Relaxed point defects in KPbVO4 (Pnma)

Each is one defect in a periodic cell, named by the atoms that it adds and removes. Nearby atoms may have rearranged, and its site needn't be the most stable one. Unless it was free, the lattice is the bulk crystal's, which may come from another functional.

One O vacancy (K16O63Pb16V16), relaxed in PBEsol:
111
Lattice="-7.6703 0 10.0638 0 0 -20.1275 15.3406 -11.4703 -10.0638" pbc="T T T"
O 14.263 -11.42 -28.721
K 13.05 -10.017 -26.005
O 9.842 -9.993 -24.166
Pb 11.667 -9.943 -22.305
O 8.644 -8.593 -21.522
K 6.17 -7.22 -21.079
V 9.522 -7.258 -20.919
V 1.932 -1.59 -20.903
V 5.694 -4.337 -19.383
V 13.372 -10.088 -19.308
K 9.061 -10.141 -19.21
O 9.355 -7.234 -19.183
O 1.706 -1.54 -19.18
O 11.723 -10.397 -19.122
O 4.048 -4.507 -19.073
O 6.501 -5.703 -18.763
O 14.238 -11.41 -18.683
O 6.21 -8.628 -18.615
Pb 3.804 -7.099 -17.915
Pb 7.592 -7.268 -17.281
Pb -0.033 -1.584 -17.227
O 2.522 -5.663 -16.594
O 10.223 -11.378 -16.548
O 10.527 -8.597 -16.528
O 2.709 -2.863 -16.507
O 8.013 -9.667 -16.328
O 0.249 -4.053 -16.254
O 5.482 -7.066 -16.068
K 5.204 -4.233 -16.061
K 12.973 -9.965 -16.007
O -2.099 -1.343 -16.03
V 9.629 -9.901 -15.898
V 1.891 -4.221 -15.893
V 5.807 -7.083 -14.348
V -1.902 -1.464 -14.3
O 9.841 -9.903 -14.168
O 2.127 -4.259 -14.168
K 2.492 -7.063 -14.119
O 7.476 -6.99 -14.14
O -0.277 -1.687 -13.955
O -2.77 -2.838 -13.74
O 5.182 -8.517 -13.637
O 5.08 -5.722 -13.624
O -2.535 -0.054 -13.571
Pb 0.042 -4.315 -12.972
Pb 7.999 -9.64 -12.594
Pb 11.634 -9.969 -12.259
Pb 3.871 -4.119 -12.229
O 9.067 -11.432 -11.466
O 1.241 -5.799 -11.511
O 1.124 -2.787 -11.495
O -6.383 -0.156 -11.529
O 3.479 -7.459 -11.261
O -4.093 -1.759 -11.19
O -1.735 -4.267 -11.044
K -1.355 -1.393 -11.043
O 6.041 -9.922 -10.945
V 9.5 -7.343 -10.887
K 6.059 -7.124 -10.931
V 13.385 -10.125 -9.251
V 5.698 -4.316 -9.271
O 9.287 -7.54 -9.203
K 1.367 -4.357 -9.164
O 1.762 -1.494 -9.124
O 11.744 -10.395 -8.967
K 9.093 -10.235 -8.938
O 4.054 -4.455 -8.935
O 6.496 -5.686 -8.641
O -1.347 -2.9 -8.608
O 6.15 -8.633 -8.44
Pb 3.773 -7.021 -7.906
Pb -3.887 -1.315 -7.916
Pb 7.561 -7.279 -7.162
Pb -0.058 -1.606 -7.185
O 10.208 -11.385 -6.467
O 2.492 -5.647 -6.515
O 10.542 -8.614 -6.367
O 2.708 -2.857 -6.397
O 0.222 -4.013 -6.188
O 8.008 -9.673 -6.142
O 5.517 -7.095 -5.954
K 5.209 -4.263 -5.98
O -2.11 -1.411 -6.008
V 9.639 -9.926 -5.764
V 1.863 -4.211 -5.811
V -1.865 -1.401 -4.283
V 5.855 -7.076 -4.241
K 2.542 -7.051 -4.15
O 2.067 -4.3 -4.087
K -5.298 -1.307 -4.095
O 7.509 -6.852 -4.04
O -0.215 -1.323 -3.963
O -2.552 -2.821 -3.598
O -2.61 -0.012 -3.647
O 5.334 -8.554 -3.514
O 5.036 -5.758 -3.544
Pb -0.015 -4.414 -2.894
Pb 7.732 -10.166 -2.841
Pb 3.863 -4.171 -2.146
O 0.949 -6.062 -1.501
O 3.392 -7.553 -1.396
O 1.124 -2.968 -1.385
O -4.054 -1.687 -1.167
O 5.991 -10.086 -0.908
O -1.749 -4.276 -0.933
K -1.375 -1.477 -0.922
V -5.688 -1.465 -0.784
K 1.371 -4.448 0.932
O -1.325 -2.881 1.483
Pb -3.861 -1.33 2.202
K -5.213 -1.365 5.987
